Relaxed structures from a DFT study of AlClI2 adsorbed on Al/Sc-terminated Al3Sc(111)

They can include metastable forms and reference structures, such as a clean host or a free molecule. Learned potentials proposed many of the starting structures, and made any amorphous part.

A slab (Al49ClI2Sc16), relaxed in rev-vdW-DF2 with the first 32 atoms held:
68
Lattice="11.5808 0 0 -5.7904 10.0292 0 0 0 25" pbc="T T F"
Sc 0 0 6
Al 2.895 0 6
Sc 5.79 0 6
Al 8.686 0 6
Al -1.448 2.507 6
Al 1.448 2.507 6
Al 4.343 2.507 6
Al 7.238 2.507 6
Sc -2.895 5.015 6
Al 0 5.015 6
Sc 2.895 5.015 6
Al 5.79 5.015 6
Al -4.343 7.522 6
Al -1.448 7.522 6
Al 1.448 7.522 6
Al 4.343 7.522 6
Al 1.448 0.836 8.364
Al 4.343 0.836 8.364
Al 7.238 0.836 8.364
Al 10.133 0.836 8.364
Sc 0 3.343 8.364
Al 2.895 3.343 8.364
Sc 5.79 3.343 8.364
Al 8.686 3.343 8.364
Al -1.448 5.85 8.364
Al 1.448 5.85 8.364
Al 4.343 5.85 8.364
Al 7.238 5.85 8.364
Sc -2.895 8.358 8.364
Al 0 8.358 8.364
Sc 2.895 8.358 8.364
Al 5.79 8.358 8.364
Sc 2.896 1.666 10.707
Sc 8.679 1.679 10.707
Al 7.229 4.164 10.737
Al -2.887 6.697 10.742
Sc -0.002 6.673 10.739
Al 2.881 6.679 10.738
Sc 5.789 6.702 10.743
Al -0.001 1.688 10.803
Al 5.785 1.713 10.776
Al -1.421 4.152 10.755
Al 1.445 4.161 10.79
Al 4.353 4.173 10.805
Al -4.328 9.192 10.774
Al -1.489 9.165 10.78
Al 1.468 9.18 10.761
Al 4.319 9.205 10.758
Al 4.221 7.535 13.035
Sc 5.774 0.006 13.055
Al 5.816 4.963 13.15
Sc 8.688 4.984 13.059
Al -4.245 7.473 13.132
Al 1.423 2.474 13.239
Al 4.347 2.5 13.246
Al 7.212 2.502 13.246
Al -0.059 4.926 13.175
Sc 2.885 5.03 13.214
Al 1.442 7.607 13.181
Al -2.897 9.998 13.224
Al 2.846 10.024 13.202
Sc 5.775 9.966 13.167
Al 10.139 2.49 13.258
Al -1.454 7.51 13.299
Al 4.885 5.788 15.463
I 5.686 8.457 15.81
I 2.321 5.504 16.145
Cl 5.991 4.874 17.048

A slab (Al49ClI2Sc16), relaxed in rev-vdW-DF2 with the first 32 atoms held:
68
Lattice="11.5808 0 0 -5.7904 10.0292 0 0 0 25" pbc="T T F"
Sc 0 0 6
Al 2.895 0 6
Sc 5.79 0 6
Al 8.686 0 6
Al -1.448 2.507 6
Al 1.448 2.507 6
Al 4.343 2.507 6
Al 7.238 2.507 6
Sc -2.895 5.015 6
Al 0 5.015 6
Sc 2.895 5.015 6
Al 5.79 5.015 6
Al -4.343 7.522 6
Al -1.448 7.522 6
Al 1.448 7.522 6
Al 4.343 7.522 6
Al 1.448 0.836 8.364
Al 4.343 0.836 8.364
Al 7.238 0.836 8.364
Al 10.133 0.836 8.364
Sc 0 3.343 8.364
Al 2.895 3.343 8.364
Sc 5.79 3.343 8.364
Al 8.686 3.343 8.364
Al -1.448 5.85 8.364
Al 1.448 5.85 8.364
Al 4.343 5.85 8.364
Al 7.238 5.85 8.364
Sc -2.895 8.358 8.364
Al 0 8.358 8.364
Sc 2.895 8.358 8.364
Al 5.79 8.358 8.364
Sc 2.893 1.674 10.719
Sc 8.677 1.684 10.699
Sc -0.021 6.677 10.694
Al 2.873 6.687 10.741
Sc 5.793 6.681 10.696
Al 1.432 9.182 10.742
Al 0.005 1.69 10.812
Al 5.781 1.699 10.793
Al -1.417 4.156 10.772
Al 1.427 4.158 10.806
Al 4.352 4.165 10.787
Al 7.208 4.165 10.762
Al -2.903 6.734 10.778
Al -4.331 9.194 10.809
Al -1.481 9.188 10.811
Al 4.341 9.197 10.752
Al 8.702 0.016 12.989
Al 4.37 7.529 12.988
Sc -2.877 5.027 13.062
Al 1.459 7.534 13.059
Sc 5.838 0.002 13.213
Al -1.427 2.561 13.24
Al 7.236 2.578 13.189
Al 0.002 4.995 13.241
Al 5.846 4.975 13.17
Sc 2.922 5.057 13.208
Al -4.291 7.519 13.242
Al 1.449 2.536 13.267
Al 4.37 2.531 13.261
Al -1.459 7.533 13.251
Al -2.878 10.011 13.262
Sc 5.759 10.013 13.279
Al 3.681 8.794 15.229
Cl 5.458 9.836 16.046
I 3.54 6.261 16.127
I 1.403 9.923 16.117

A slab (Al49ClI2Sc16), relaxed in rev-vdW-DF2 with the first 32 atoms held:
68
Lattice="11.5808 0 0 -5.7904 10.0292 0 0 0 25" pbc="T T F"
Sc 0 0 6
Al 2.895 0 6
Sc 5.79 0 6
Al 8.686 0 6
Al -1.448 2.507 6
Al 1.448 2.507 6
Al 4.343 2.507 6
Al 7.238 2.507 6
Sc -2.895 5.015 6
Al 0 5.015 6
Sc 2.895 5.015 6
Al 5.79 5.015 6
Al -4.343 7.522 6
Al -1.448 7.522 6
Al 1.448 7.522 6
Al 4.343 7.522 6
Al 1.448 0.836 8.364
Al 4.343 0.836 8.364
Al 7.238 0.836 8.364
Al 10.133 0.836 8.364
Sc 0 3.343 8.364
Al 2.895 3.343 8.364
Sc 5.79 3.343 8.364
Al 8.686 3.343 8.364
Al -1.448 5.85 8.364
Al 1.448 5.85 8.364
Al 4.343 5.85 8.364
Al 7.238 5.85 8.364
Sc -2.895 8.358 8.364
Al 0 8.358 8.364
Sc 2.895 8.358 8.364
Al 5.79 8.358 8.364
Sc 2.892 1.679 10.703
Sc 8.697 1.665 10.742
Al -1.438 4.186 10.744
Al 7.214 4.181 10.739
Sc -0.013 6.693 10.737
Sc 5.788 6.679 10.703
Al 1.426 9.187 10.736
Al 0.007 1.689 10.773
Al 5.787 1.692 10.81
Al 1.404 4.161 10.777
Al 4.373 4.16 10.771
Al -2.907 6.731 10.764
Al 2.89 6.72 10.769
Al -4.338 9.191 10.796
Al -1.47 9.203 10.794
Al 4.344 9.171 10.757
Al 2.839 9.92 13.039
Al -1.445 2.621 13.131
Sc 2.89 5.002 13.055
Sc 8.662 5.033 13.057
Sc 11.516 0.02 13.171
Al 1.432 2.525 13.233
Al 4.328 2.532 13.235
Al 7.213 2.561 13.153
Al 5.766 4.988 13.243
Al -1.539 7.517 13.189
Al 1.506 7.488 13.185
Al 4.323 7.48 13.211
Al -2.947 10.017 13.224
Sc 0.004 10.015 13.217
Al -0.021 5.006 13.291
Al 7.22 7.547 13.255
Al 7.459 1.324 15.462
I 10.147 0.637 15.825
I 0.105 9.316 16.159
Cl 7.236 2.767 17.025

A slab (Al49ClI2Sc16), relaxed in rev-vdW-DF2 with the first 32 atoms held:
68
Lattice="11.5808 0 0 -5.7904 10.0292 0 0 0 25" pbc="T T F"
Sc 0 0 6
Al 2.895 0 6
Sc 5.79 0 6
Al 8.686 0 6
Al -1.448 2.507 6
Al 1.448 2.507 6
Al 4.343 2.507 6
Al 7.238 2.507 6
Sc -2.895 5.015 6
Al 0 5.015 6
Sc 2.895 5.015 6
Al 5.79 5.015 6
Al -4.343 7.522 6
Al -1.448 7.522 6
Al 1.448 7.522 6
Al 4.343 7.522 6
Al 1.448 0.836 8.364
Al 4.343 0.836 8.364
Al 7.238 0.836 8.364
Al 10.133 0.836 8.364
Sc 0 3.343 8.364
Al 2.895 3.343 8.364
Sc 5.79 3.343 8.364
Al 8.686 3.343 8.364
Al -1.448 5.85 8.364
Al 1.448 5.85 8.364
Al 4.343 5.85 8.364
Al 7.238 5.85 8.364
Sc -2.895 8.358 8.364
Al 0 8.358 8.364
Sc 2.895 8.358 8.364
Al 5.79 8.358 8.364
Al -0.026 1.674 10.745
Sc 2.894 1.663 10.706
Al 5.811 1.668 10.744
Sc 8.682 1.674 10.696
Sc -0.002 6.688 10.71
Sc 5.788 6.691 10.712
Al -1.414 4.168 10.768
Al 1.443 4.199 10.767
Al 4.341 4.204 10.762
Al 7.195 4.167 10.775
Al -2.897 6.739 10.775
Al 2.892 6.702 10.833
Al -4.355 9.18 10.761
Al -1.442 9.179 10.762
Al 1.464 9.182 10.815
Al 4.318 9.181 10.821
Al 1.343 2.602 13.002
Al 4.445 2.61 13.001
Sc -2.896 5.037 13.049
Al -2.901 9.938 13.032
Sc 0.025 0.049 13.209
Sc 5.761 0.049 13.211
Al -1.469 2.573 13.19
Al 7.265 2.561 13.202
Al -0.048 5.022 13.243
Al 8.678 0.003 13.252
Sc 2.896 4.99 13.29
Al 5.824 5.025 13.251
Al -4.331 7.538 13.258
Al -1.455 7.527 13.263
Al 1.451 7.569 13.265
Al 4.338 7.559 13.276
Al 2.892 2.64 15.223
I 0.864 1.057 16.081
I 4.92 1.059 16.077
Cl 2.893 4.663 16.102
